Relaxed surfaces of SrLiAs (P-6m2)

Miller indices refer to the conventional cell with roughly a = 4.4 Å, c = 4.2 Å. A slab's termination, or an adsorbate's site, needn't be the most stable one. Unless it was free, the lattice is the bulk crystal's, which may come from another functional.

A (10-11) slab (10 As, 10 Li and 10 Sr atoms), relaxed in r2SCAN+rVV10 with the first 12 atoms held:
30
Lattice="6.1447 0 0 3.0266 8.1803 0 0 0 29.6359" pbc="T T F"
As 1.422 0.542 12.445
As 6.007 4.632 12.445
Sr 2.935 3.461 12.92
Sr 7.521 7.551 12.92
Li 6.007 2.29 13.394
Li 4.448 6.38 13.394
As 4.448 1.696 15.292
As 2.889 5.786 15.292
Sr 1.376 0.525 15.767
Sr 5.962 4.615 15.767
Li 2.889 3.444 16.242
Li 7.475 7.534 16.242
Li 3.625 1.402 8.211
As 3.122 3.431 9.689
As 7.617 7.697 9.658
Sr 4.465 6.407 10.01
Sr 6.138 2.323 10.17
Li 7.597 5.251 10.231
Li 3.019 1.141 10.647
As 1.353 2.864 18.138
As 5.916 6.932 18.226
Sr 4.396 1.645 18.625
Sr 2.8 5.783 18.668
Li 5.854 4.554 19.015
Li 1.309 0.518 19.062
As 4.415 3.945 21.033
As 9.01 8.172 21.059
Sr 1.339 2.908 21.176
Sr 5.554 6.769 21.356
Li 4.703 1.76 22.103

A (11-22) slab (10 As, 10 Li and 10 Sr atoms), relaxed in r2SCAN+rVV10:
30
Lattice="6.1447 0 0 0 7.5815 0 0 0 29.2241" pbc="T T F"
Li 2.834 6.315 7.531
As 3.271 1.129 7.829
Sr 0.093 0.225 7.876
Li 1.621 2.63 9.019
As 1.344 5.099 9.119
Sr 4.614 3.672 9.32
As 0.041 1.3 10.829
Li 6.042 6.331 10.763
Sr 3.011 7.55 10.752
Li 4.548 2.492 12.343
Sr 1.466 3.779 12.281
As 4.492 5.023 12.268
Li 2.977 6.301 13.841
Sr 6.068 7.567 13.845
As 3.025 1.24 13.895
As 1.378 5.031 15.329
Li 1.426 2.511 15.383
Sr 4.48 3.776 15.379
Li 5.999 6.283 16.881
Sr 2.937 7.57 16.943
As 6.055 1.233 16.956
As 4.362 5.09 18.395
Li 4.505 2.54 18.461
Sr 1.391 3.759 18.472
Sr 5.933 7.463 19.904
As 3.059 1.309 20.105
Li 2.782 6.421 20.205
Sr 4.309 4.015 21.348
As 1.131 4.92 21.395
Li 1.569 2.524 21.693

A (10-11) slab (5 As, 5 Li and 5 Sr atoms), relaxed in r2SCAN+rVV10 with the first 3 atoms held:
15
Lattice="4.3772 0 0 2.1886 5.7418 0 0 0 27.7377" pbc="T T F"
As 4.377 1.522 13.394
Sr 2.189 3.975 13.869
Li 2.189 0.687 14.343
As 2.189 1.097 7.933
Sr 4.377 3.331 8.103
Li 4.377 0.079 8.497
As 2.189 4.069 10.6
Sr 2.189 0.708 10.974
Li 4.377 3.171 11.448
As 4.377 4.794 16.296
Sr 4.377 1.474 16.692
Li 2.189 3.929 17.213
As 2.189 2.405 19.304
Sr 4.377 4.835 19.358
Li 4.377 1.775 20.306

A (10-12) slab (8 As, 8 Li and 8 Sr atoms), relaxed in r2SCAN+rVV10 with the first 10 atoms held:
24
Lattice="4.3772 0 0 0 8.7222 0 0 0 29.7693" pbc="T T F"
As 0 5.395 12.073
Li 2.189 4.297 12.698
Sr 2.189 7.559 13.323
As 2.189 2.1 13.948
Li 0 1.002 14.572
Sr 0 4.264 15.197
As 0 7.527 15.822
Li 2.189 6.429 16.447
Sr 2.189 0.969 17.071
As 2.189 4.232 17.696
Sr 0 0.388 7.859
As 0 3.315 8.532
Li 2.189 2.296 8.83
Sr 2.189 5.294 9.581
As 2.189 8.532 9.866
Li 0 7.492 10.702
Sr 0 2.168 11.499
Li 0 3.162 18.274
Sr 0 6.439 19.081
As 0 1.026 19.614
Sr 2.189 3.106 20.611
Li 2.189 8.522 20.674
As 2.189 6.074 21.301
Li 0 6.277 22.409

A (0001) slab (8 As, 8 Li and 8 Sr atoms), relaxed in r2SCAN+rVV10:
24
Lattice="4.3772 0 0 0 7.5815 0 0 0 32.65" pbc="T T F"
Sr 0 0.176 8.18
Li 0 4.774 9.359
As 2.189 6.348 9.628
Li 2.189 1.424 9.926
As 0 2.444 10.159
Sr 2.189 3.836 11.985
Sr 0 7.518 12.041
As 2.189 6.318 14.083
Li 2.189 1.287 14.152
Li 0 5.039 14.175
As 0 2.535 14.268
Sr 0 0.001 16.317
Sr 2.189 3.791 16.333
As 2.189 6.325 18.382
Li 2.189 1.248 18.475
Li 0 5.078 18.498
As 0 2.527 18.567
Sr 2.189 3.727 20.609
Sr 0 0.046 20.665
As 2.189 6.234 22.491
Li 0 5.215 22.724
As 0 2.557 23.022
Li 2.189 0.983 23.291
Sr 2.189 3.967 24.47

A (20-21) slab (9 As, 9 Li and 9 Sr atoms), relaxed in r2SCAN+rVV10 with the first 12 atoms held:
27
Lattice="4.3772 0 0 2.1886 9.4213 0 0 0 30.7275" pbc="T T F"
Li 4.377 4.905 12.616
Sr 2.189 2.423 12.906
As 2.189 9.362 13.195
Li 4.377 8.853 14.352
Sr 2.189 6.371 14.641
As 4.377 3.888 14.93
Li 2.189 3.38 16.087
Sr 4.377 0.897 16.376
As 4.377 7.836 16.665
Li 2.189 7.328 17.822
Sr 4.377 4.846 18.111
As 2.189 2.363 18.4
Sr 2.189 9.222 7.845
As 4.377 7.06 8.188
Li 2.189 6.329 9.047
Sr 4.377 3.997 9.461
As 2.188 1.561 9.655
Li 4.377 1.001 10.844
Sr 4.378 7.855 11.167
As 2.188 5.376 11.528
Li 4.377 1.869 19.502
Sr 4.378 8.863 19.873
As 2.189 6.298 20.245
Sr 2.188 3.281 21.331
Li 4.377 6.147 21.402
As 4.377 1.157 21.915
Li 2.188 0.568 23.065
